Relaxed structures: Y3Rh9Sn3Si2

In Y3Rh9Sn3Si2, one Y atom in 6 was replaced by Sc or Lu. All runs used one cell of 34 atoms, in which the atoms and the lattice relaxed.

Y3Rh9Sn3Si2 (P-62m), relaxed in r2SCAN:
{"group": "P-62m", "cell": {"a": 9.751, "c": 3.488}, "sites": [["Rh", "3g", 0, 0.1636, 0.5], ["Rh", "6k", 0.1849, 0.702, 0.5], ["Si", "2c", "1/3", "2/3", 0], ["Sn", "3f", 0, 0.7596, 0], ["Y", "3f", 0, 0.3989, 0]]}

Y3Rh9Sn3Si2 (P-62m), relaxed in PBEsol:
{"group": "P-62m", "cell": {"a": 9.667, "c": 3.482}, "sites": [["Rh", "3g", 0, 0.8359, 0.5], ["Rh", "6k", 0.1844, 0.482, 0.5], ["Si", "2c", "1/3", "2/3", 0], ["Sn", "3f", 0, 0.2401, 0], ["Y", "3f", 0, 0.6002, 0]]}

Y3Rh9Sn3Si2 (P-62m), relaxed in HSE06:
{"group": "P-62m", "cell": {"a": 9.73, "c": 3.463}, "sites": [["Rh", "3g", 0, 0.1635, 0.5], ["Rh", "6k", 0.1848, 0.702, 0.5], ["Si", "2c", "1/3", "2/3", 0], ["Sn", "3f", 0, 0.76, 0], ["Y", "3f", 0, 0.3985, 0]]}

Sc substituting for Y in Y3Rh9Sn3Si2 (P-62m), 1 in 6, relaxed in r2SCAN:
{"group": "Amm2", "cell": {"a": 6.962, "b": 16.821, "c": 9.726}, "sites": [["Rh", "4c", 0.2392, 0, 0.1678], ["Rh", "8f", 0.2468, 0.0818, 0.919], ["Rh", "8f", 0.2485, 0.0909, 0.6082], ["Rh", "8f", 0.2497, 0.1476, 0.3339], ["Rh", "8f", 0.2498, 0.2422, 0.0564], ["Sc", "2a", 0, 0, 0.3953], ["Si", "4d", 0, 0.164, 0.4985], ["Si", "4e", 0.5, 0.166, 0.5004], ["Sn", "2a", 0, 0, 0.7585], ["Sn", "2b", 0.5, 0, 0.7617], ["Sn", "4d", 0, 0.1218, 0.1211], ["Sn", "4e", 0.5, 0.1185, 0.1195], ["Y", "2b", 0.5, 0, 0.3988], ["Y", "4d", 0, 0.2002, 0.7997], ["Y", "4e", 0.5, 0.1994, 0.8008]]}

Sc substituting for Y in Y3Rh9Sn3Si2 (P-62m), 1 in 6, relaxed in PBEsol:
{"group": "Amm2", "cell": {"a": 6.953, "b": 16.68, "c": 9.643}, "sites": [["Rh", "4c", 0.2391, 0, 0.1681], ["Rh", "8f", 0.2469, 0.0821, 0.9187], ["Rh", "8f", 0.2486, 0.0907, 0.6089], ["Rh", "8f", 0.2498, 0.1474, 0.3332], ["Rh", "8f", 0.2501, 0.2417, 0.0565], ["Sc", "2a", 0, 0, 0.3971], ["Si", "4d", 0, 0.1642, 0.4986], ["Si", "4e", 0.5, 0.1659, 0.5004], ["Sn", "2a", 0, 0, 0.7588], ["Sn", "2b", 0.5, 0, 0.7619], ["Sn", "4d", 0, 0.1218, 0.1209], ["Sn", "4e", 0.5, 0.1183, 0.1194], ["Y", "2b", 0.5, 0, 0.3994], ["Y", "4d", 0, 0.2005, 0.7993], ["Y", "4e", 0.5, 0.1998, 0.8004]]}

Sc substituting for Y in Y3Rh9Sn3Si2 (P-62m), 1 in 6, relaxed in HSE06:
{"group": "Amm2", "cell": {"a": 6.91, "b": 16.794, "c": 9.708}, "sites": [["Rh", "4c", 0.2406, 0, 0.1674], ["Rh", "8f", 0.2475, 0.0818, 0.9189], ["Rh", "8f", 0.2483, 0.091, 0.6085], ["Rh", "8f", 0.2494, 0.1477, 0.3338], ["Rh", "8f", 0.2497, 0.242, 0.0565], ["Sc", "2a", 0, 0, 0.3941], ["Si", "4d", 0, 0.1641, 0.4987], ["Si", "4e", 0.5, 0.166, 0.5004], ["Sn", "2a", 0, 0, 0.7593], ["Sn", "2b", 0.5, 0, 0.7616], ["Sn", "4d", 0, 0.1213, 0.1207], ["Sn", "4e", 0.5, 0.1186, 0.1196], ["Y", "2b", 0.5, 0, 0.3988], ["Y", "4d", 0, 0.1999, 0.8001], ["Y", "4e", 0.5, 0.1993, 0.8009]]}

Lu substituting for Y in Y3Rh9Sn3Si2 (P-62m), 1 in 6, relaxed in r2SCAN:
{"group": "Amm2", "cell": {"a": 6.969, "b": 16.855, "c": 9.742}, "sites": [["Lu", "2a", 0, 0, 0.3998], ["Rh", "4c", 0.2445, 0, 0.1652], ["Rh", "8f", 0.2485, 0.0819, 0.9184], ["Rh", "8f", 0.2491, 0.0917, 0.6089], ["Rh", "8f", 0.2497, 0.1483, 0.3339], ["Rh", "8f", 0.2502, 0.2418, 0.0565], ["Si", "4d", 0, 0.1657, 0.4994], ["Si", "4e", 0.5, 0.1662, 0.5001], ["Sn", "2a", 0, 0, 0.7595], ["Sn", "2b", 0.5, 0, 0.7604], ["Sn", "4d", 0, 0.121, 0.1204], ["Sn", "4e", 0.5, 0.1193, 0.1198], ["Y", "2b", 0.5, 0, 0.3984], ["Y", "4d", 0, 0.1998, 0.8001], ["Y", "4e", 0.5, 0.1995, 0.8007]]}

Lu substituting for Y in Y3Rh9Sn3Si2 (P-62m), 1 in 6, relaxed in PBEsol:
{"group": "Amm2", "cell": {"a": 6.959, "b": 16.714, "c": 9.66}, "sites": [["Lu", "2a", 0, 0, 0.4008], ["Rh", "4c", 0.2446, 0, 0.1655], ["Rh", "8f", 0.2486, 0.0821, 0.9181], ["Rh", "8f", 0.2492, 0.0915, 0.6096], ["Rh", "8f", 0.2499, 0.1482, 0.3332], ["Rh", "8f", 0.2504, 0.2413, 0.0566], ["Si", "4d", 0, 0.1659, 0.4994], ["Si", "4e", 0.5, 0.1662, 0.5001], ["Sn", "2a", 0, 0, 0.7598], ["Sn", "2b", 0.5, 0, 0.7606], ["Sn", "4d", 0, 0.1209, 0.1202], ["Sn", "4e", 0.5, 0.119, 0.1197], ["Y", "2b", 0.5, 0, 0.3992], ["Y", "4d", 0, 0.2002, 0.7997], ["Y", "4e", 0.5, 0.1999, 0.8002]]}

Lu substituting for Y in Y3Rh9Sn3Si2 (P-62m), 1 in 6, relaxed in HSE06:
{"group": "Amm2", "cell": {"a": 6.92, "b": 16.831, "c": 9.725}, "sites": [["Lu", "2a", 0, 0, 0.3991], ["Rh", "4c", 0.2463, 0, 0.1646], ["Rh", "8f", 0.2491, 0.0818, 0.9183], ["Rh", "8f", 0.2492, 0.0919, 0.6092], ["Rh", "8f", 0.2498, 0.1486, 0.3338], ["Rh", "8f", 0.2501, 0.2416, 0.0566], ["Si", "4d", 0, 0.166, 0.4995], ["Si", "4e", 0.5, 0.1663, 0.5001], ["Sn", "2a", 0, 0, 0.7601], ["Sn", "2b", 0.5, 0, 0.7604], ["Sn", "4d", 0, 0.1205, 0.1201], ["Sn", "4e", 0.5, 0.1194, 0.1198], ["Y", "2b", 0.5, 0, 0.3982], ["Y", "4d", 0, 0.1995, 0.8004], ["Y", "4e", 0.5, 0.1993, 0.8008]]}
